Relaxed structures: R-3m CuAlO2(01-12) on Pnma LaYO3(100)

3 cells of CuAlO2(01-12) on 1 of LaYO3(100), with [01-1-1] along [001]; the film is strained by −0.2% and −0.2% in the plane and +0.2% along its normal. The learned potential PET-MAD placed the film on the substrate, for up to three pairs of terminations. DFT then relaxed up to 6 Å on each side of the interface, with the rest of the substrate held and the rest of the film rigid, and the same atoms of each slab alone.

The interface (24 Al, 24 Cu, 12 La, 84 O and 12 Y atoms), relaxed in r2SCAN+rVV10:
156
Lattice="5.8676 0 0 0 8.4871 0 0 0 50.4" pbc="T T F"
O 5.118 0.135 7.285
O 5.119 4.106 7.287
O 2.282 2.12 7.752
La 5.817 6.365 7.936
Y 3.102 0.098 8.145
Y 3.101 4.144 8.147
La 0.062 2.122 8.239
O 3.574 6.364 8.357
O 1.266 4.877 9.309
O 1.265 7.856 9.305
O 4.008 0.545 10.018
O 4.009 3.692 10.017
O 0.772 2.121 10.696
La 2.799 6.365 10.781
Y 0.029 0.01 11.1
Y 0.031 4.232 11.101
O 5.147 6.366 11.401
La 3.021 2.121 11.461
O 1.808 4.83 12.304
O 1.808 7.901 12.304
O 4.741 0.587 12.985
O 4.741 3.657 12.985
O 2.17 2.122 13.8
La 0.093 6.365 13.861
Y 2.934 0 14.163
Y 2.934 4.244 14.163
La 5.774 2.122 14.465
O 3.697 6.365 14.527
O 1.126 4.83 15.341
O 1.126 7.901 15.341
O 4.06 0.587 16.022
O 4.06 3.657 16.022
O 0.764 2.122 16.837
La 2.841 6.365 16.898
Y 0 0 17.2
Y 0 4.244 17.2
La 3.027 2.122 17.503
O 5.104 6.365 17.564
O 1.808 4.83 18.379
O 1.808 7.901 18.379
O 4.741 0.587 19.06
O 4.741 3.657 19.06
O 2.192 2.122 19.946
La 0.043 6.365 20.052
Y 2.928 0.001 20.184
Y 2.928 4.243 20.184
O 3.606 6.365 20.492
La 5.767 2.122 20.569
O 1.108 4.684 21.398
O 1.107 8.047 21.397
O 4.103 0.583 22.068
O 4.102 3.661 22.068
La 2.938 6.365 22.889
O 0.624 2.122 23.009
O 5.245 6.365 22.965
La 2.925 2.122 23.309
Y 0.04 4.326 23.285
Y 0.04 8.405 23.285
O 1.996 4.668 24.228
O 1.997 8.063 24.228
O 3.939 0.788 25.534
O 3.939 3.456 25.534
O 3.809 6.365 25.48
Al 2.703 4.919 25.903
Al 2.703 7.812 25.903
Cu 5.565 6.366 26.099
Cu 5.674 0.793 26.243
Cu 5.674 3.45 26.242
Al 2.977 2.122 26.356
O 1.515 6.366 26.541
O 1.646 0.788 26.618
O 1.646 3.456 26.619
O 3.201 4.951 27.877
O 3.201 7.781 27.877
O 3.27 2.122 28.101
Cu 4.978 4.969 28.42
Al 2.055 6.366 28.369
Cu 4.978 7.763 28.42
Al 2.071 0.673 28.47
Al 2.071 3.572 28.469
Cu 5.041 2.122 28.567
O 0.949 2.123 28.985
O 0.896 4.954 28.957
O 0.896 7.778 28.958
O 2.535 0.692 30.306
O 2.535 3.551 30.306
O 2.535 6.365 30.266
Cu 4.319 0.706 30.809
Al 1.384 2.123 30.811
Cu 4.319 3.535 30.809
Al 1.384 4.952 30.811
Cu 4.319 6.364 30.809
Al 1.384 7.781 30.811
O 0.232 0.717 31.334
O 0.232 3.546 31.334
O 0.232 6.375 31.334
O 1.855 2.115 32.652
O 1.855 4.944 32.652
O 1.855 7.774 32.652
Al 0.703 0.708 33.175
Cu 3.638 2.121 33.172
Al 0.703 3.537 33.175
Cu 3.638 4.95 33.172
Al 0.703 6.366 33.175
Cu 3.638 7.779 33.172
O 5.418 2.131 33.698
O 5.418 4.96 33.698
O 5.418 7.79 33.698
O 1.174 0.701 35.016
O 1.174 3.53 35.016
O 1.174 6.359 35.016
Cu 2.956 0.706 35.536
Al 0.021 2.123 35.538
Cu 2.956 3.535 35.536
Al 0.021 4.952 35.538
Cu 2.956 6.364 35.536
Al 0.021 7.781 35.538
O 4.737 0.717 36.062
O 4.737 3.546 36.062
O 4.737 6.375 36.062
O 0.492 2.115 37.38
O 0.492 4.944 37.38
O 0.492 7.774 37.38
Al 5.207 0.708 37.902
Cu 2.274 2.121 37.9
Al 5.207 3.537 37.902
Cu 2.274 4.95 37.9
Al 5.207 6.366 37.902
Cu 2.274 7.779 37.9
O 4.06 2.123 38.416
O 4.06 4.952 38.416
O 4.06 7.781 38.416
O 5.662 0.707 39.759
O 5.662 3.536 39.759
O 5.662 6.365 39.759
Cu 1.571 0.705 40.241
Cu 1.571 3.534 40.241
Cu 1.571 6.363 40.241
Al 4.521 2.122 40.27
Al 4.521 4.951 40.27
Al 4.521 7.78 40.27
O 3.356 0.707 40.718
O 3.356 3.536 40.718
O 3.356 6.365 40.718
O 4.905 2.122 42.2
O 4.905 4.951 42.2
O 4.905 7.78 42.2
Al 3.612 0.709 42.552
Cu 0.86 2.119 42.627
Al 3.612 3.538 42.552
Cu 0.86 4.948 42.627
Al 3.612 6.367 42.552
Cu 0.86 7.777 42.627
O 2.642 2.123 43.123
O 2.642 4.952 43.123
O 2.642 7.781 43.123

The strained slab of R-3m CuAlO2(01-12) alone (24 Al, 24 Cu and 48 O atoms), relaxed in r2SCAN+rVV10:
96
Lattice="5.8676 0 0 0 8.4871 0 0 0 30.72" pbc="T T F"
O 3.928 0.709 6.596
O 3.928 3.538 6.596
O 3.928 6.367 6.596
Cu 5.706 0.708 7.107
Cu 5.706 3.537 7.107
Cu 5.706 6.367 7.107
Al 2.961 2.123 7.171
Al 2.961 4.952 7.171
Al 2.961 7.781 7.171
O 1.664 0.709 7.519
O 1.664 3.538 7.519
O 1.664 6.367 7.519
O 3.219 2.123 8.994
O 3.219 4.952 8.993
O 3.219 7.781 8.993
Al 2.051 0.709 9.443
Al 2.051 3.538 9.443
Al 2.051 6.367 9.444
Cu 5.003 2.124 9.48
Cu 5.003 4.953 9.48
Cu 5.003 7.781 9.48
O 0.915 2.124 9.956
O 0.915 4.953 9.956
O 0.915 7.782 9.956
O 2.521 0.709 11.295
O 2.521 3.538 11.295
O 2.521 6.367 11.296
Cu 4.309 0.708 11.812
Al 1.374 2.125 11.814
Cu 4.309 3.537 11.812
Al 1.374 4.954 11.814
Cu 4.309 6.366 11.812
Al 1.374 7.783 11.814
O 0.222 0.719 12.337
O 0.222 3.548 12.337
O 0.222 6.377 12.337
O 1.845 2.118 13.655
O 1.845 4.947 13.655
O 1.845 7.776 13.655
Al 0.692 0.71 14.177
Cu 3.627 2.123 14.175
Al 0.692 3.539 14.177
Cu 3.627 4.952 14.175
Al 0.692 6.368 14.177
Cu 3.627 7.781 14.175
O 5.408 2.134 14.701
O 5.408 4.963 14.701
O 5.408 7.792 14.701
O 1.163 0.703 16.019
O 1.163 3.532 16.019
O 1.163 6.361 16.019
Cu 2.946 0.708 16.539
Al 0.011 2.125 16.541
Cu 2.946 3.537 16.539
Al 0.011 4.954 16.541
Cu 2.946 6.366 16.539
Al 0.011 7.783 16.541
O 4.726 0.719 17.064
O 4.726 3.548 17.064
O 4.726 6.377 17.064
O 0.482 2.118 18.382
O 0.482 4.947 18.382
O 0.482 7.776 18.382
Al 5.197 0.71 18.904
Cu 2.264 2.123 18.902
Al 5.197 3.539 18.904
Cu 2.264 4.952 18.902
Al 5.197 6.368 18.904
Cu 2.264 7.781 18.902
O 4.05 2.126 19.418
O 4.05 4.955 19.418
O 4.05 7.784 19.418
O 5.652 0.709 20.762
O 5.652 3.538 20.762
O 5.652 6.367 20.762
Cu 1.56 0.707 21.244
Cu 1.56 3.536 21.244
Cu 1.56 6.365 21.244
Al 4.511 2.124 21.273
Al 4.511 4.954 21.273
Al 4.511 7.783 21.273
O 3.346 0.71 21.721
O 3.346 3.538 21.721
O 3.346 6.368 21.721
O 4.894 2.124 23.203
O 4.894 4.953 23.203
O 4.894 7.782 23.203
Al 3.602 0.711 23.555
Cu 0.849 2.121 23.63
Al 3.602 3.54 23.555
Cu 0.849 4.95 23.63
Al 3.602 6.369 23.555
Cu 0.849 7.779 23.63
O 2.632 2.125 24.125
O 2.632 4.954 24.125
O 2.632 7.783 24.125
